Relaxed structures: P42/nmc ZrO2(100) on Cm ScAl3N4(010) [wurtzite (11-20)]

6 cells of ZrO2(100) on 2 of ScAl3N4(010), with [001] along [101]; the film is strained by +3.7% and −2.8% in the plane and −1.4% along its normal. The learned potential PET-MAD placed the film on the substrate, for up to three pairs of terminations. DFT then relaxed up to 6 Å on each side of the interface, with the rest of the substrate held and the rest of the film rigid, and the same atoms of each slab alone.

The strained slab of P42/nmc ZrO2(100) alone (132 O and 66 Zr atoms), relaxed in r2SCAN+rVV10:
198
Lattice="0.0003 10.1111 0 -11.1839 0 0 0 0 32" pbc="T T F"
O -6.165 1.761 7.047
O -3.519 6.806 7.04
O -2.876 4.307 7.141
O -10.561 4.472 7.113
O -6.801 9.367 7.14
O -10.301 9.527 7.113
O -10.45 2.041 7.161
O -10.413 7.097 7.164
O -2.925 1.858 7.277
O -6.906 4.204 7.252
O -6.752 6.921 7.276
O -2.78 9.249 7.256
Zr -4.7 3.069 7.431
Zr -8.776 3.425 7.395
Zr -4.97 8.128 7.428
Zr -0.901 8.48 7.394
Zr -1.131 3.251 7.484
Zr -8.544 8.309 7.484
Zr -6.598 0.698 8.696
Zr -10.316 0.769 8.744
Zr -10.547 5.823 8.745
Zr -3.082 5.752 8.695
O -8.431 2.051 8.812
O -1.249 7.106 8.811
Zr -2.923 0.55 8.865
O -4.852 4.517 8.903
Zr -6.757 5.611 8.859
O -4.828 9.573 8.905
O -1.024 2.006 9.036
O -8.766 4.6 9.033
O -1.15 4.585 9.041
O -8.65 7.061 9.035
O -8.528 9.641 9.042
O -0.913 9.656 9.03
O -4.739 1.945 9.091
O -4.933 7.002 9.088
O -10.208 1.416 10.695
O -6.71 1.507 10.72
O -6.72 4.038 10.723
O -10.652 6.472 10.695
O -2.966 6.557 10.72
O -2.962 9.089 10.72
O -2.875 1.494 10.76
Zr -8.607 3.013 10.816
Zr -4.896 3.062 10.843
Zr -1.2 3.087 10.847
O -6.795 6.555 10.76
Zr -8.481 8.143 10.847
Zr -4.792 8.115 10.843
Zr -1.075 8.068 10.816
O -3.03 4.002 10.861
O -6.651 9.062 10.86
O -10.454 3.895 10.954
O -10.41 8.95 10.953
Zr -10.432 0.463 12.535
Zr -6.704 0.463 12.535
Zr -2.976 0.463 12.535
O -8.567 1.952 12.535
O -4.839 1.952 12.535
O -1.111 1.952 12.535
O -8.568 4.504 12.535
O -4.84 4.504 12.535
O -1.112 4.504 12.535
Zr -10.431 5.518 12.535
Zr -6.704 5.518 12.535
Zr -2.975 5.518 12.535
O -8.567 7.008 12.535
O -4.839 7.008 12.535
O -1.111 7.008 12.535
O -8.568 9.56 12.535
O -4.84 9.56 12.535
O -1.112 9.56 12.535
O -10.431 1.529 14.308
O -6.703 1.529 14.308
O -2.975 1.529 14.308
Zr -8.568 3.019 14.308
Zr -4.84 3.019 14.308
Zr -1.112 3.019 14.308
O -10.432 4.033 14.309
O -6.704 4.033 14.309
O -2.976 4.033 14.309
O -10.431 6.585 14.308
O -6.703 6.585 14.308
O -2.975 6.585 14.308
Zr -8.568 8.075 14.308
Zr -4.84 8.075 14.308
Zr -1.111 8.075 14.308
O -10.431 9.089 14.309
O -6.703 9.089 14.309
O -2.975 9.089 14.309
Zr -10.432 0.463 16.082
Zr -6.704 0.463 16.082
Zr -2.976 0.463 16.082
O -8.567 1.952 16.081
O -4.839 1.952 16.081
O -1.111 1.952 16.081
O -8.568 4.504 16.082
O -4.84 4.504 16.082
O -1.112 4.504 16.082
Zr -10.431 5.518 16.082
Zr -6.704 5.518 16.082
Zr -2.975 5.518 16.082
O -8.567 7.008 16.081
O -4.839 7.008 16.081
O -1.111 7.008 16.081
O -8.568 9.56 16.082
O -4.84 9.56 16.082
O -1.112 9.56 16.082
O -10.431 1.529 17.855
O -6.703 1.529 17.855
O -2.975 1.529 17.855
Zr -8.568 3.019 17.855
Zr -4.84 3.019 17.855
Zr -1.112 3.019 17.855
O -10.432 4.033 17.855
O -6.704 4.033 17.855
O -2.976 4.033 17.855
O -10.431 6.585 17.855
O -6.703 6.585 17.855
O -2.975 6.585 17.855
Zr -8.568 8.075 17.855
Zr -4.84 8.075 17.855
Zr -1.111 8.075 17.855
O -10.431 9.089 17.855
O -6.703 9.089 17.855
O -2.975 9.089 17.855
Zr -10.432 0.463 19.628
Zr -6.704 0.463 19.628
Zr -2.976 0.463 19.628
O -8.567 1.952 19.628
O -4.839 1.952 19.628
O -1.111 1.952 19.628
O -8.568 4.504 19.628
O -4.84 4.504 19.628
O -1.112 4.504 19.628
Zr -10.431 5.518 19.628
Zr -6.704 5.518 19.628
Zr -2.975 5.518 19.628
O -8.567 7.008 19.628
O -4.839 7.008 19.628
O -1.111 7.008 19.628
O -8.568 9.56 19.628
O -4.84 9.56 19.628
O -1.112 9.56 19.628
Zr -8.569 3.058 21.311
Zr -4.841 3.058 21.311
Zr -1.113 3.058 21.311
O -10.432 3.982 21.317
O -6.704 3.982 21.317
O -2.976 3.982 21.317
Zr -8.569 8.113 21.311
Zr -4.841 8.113 21.311
Zr -1.113 8.113 21.311
O -10.432 9.038 21.317
O -6.704 9.038 21.317
O -2.976 9.038 21.317
O -10.428 1.48 21.428
O -6.7 1.48 21.428
O -2.972 1.48 21.428
O -10.428 6.536 21.428
O -6.7 6.536 21.428
O -2.972 6.536 21.428
O -8.565 2.035 23.18
O -4.837 2.035 23.18
O -1.109 2.035 23.18
O -8.569 4.603 23.193
O -4.841 4.603 23.193
O -1.113 4.603 23.193
O -8.564 7.09 23.18
O -4.836 7.09 23.18
O -1.108 7.09 23.18
O -8.569 9.659 23.193
O -4.841 9.659 23.193
O -1.113 9.659 23.193
Zr -10.431 0.7 23.403
Zr -6.703 0.7 23.403
Zr -2.975 0.7 23.403
Zr -10.431 5.755 23.403
Zr -6.703 5.755 23.403
Zr -2.975 5.755 23.403
Zr -8.574 3.268 24.725
Zr -4.846 3.268 24.725
Zr -1.118 3.268 24.725
Zr -8.573 8.323 24.725
Zr -4.846 8.323 24.725
Zr -1.117 8.323 24.725
O -10.425 1.944 24.983
O -6.697 1.944 24.983
O -2.97 1.944 24.983
O -10.435 4.343 25
O -6.707 4.343 25
O -2.979 4.343 25
O -10.425 7 24.983
O -6.697 7 24.983
O -2.969 7 24.983
O -10.435 9.399 25
O -6.707 9.399 25
O -2.979 9.399 25
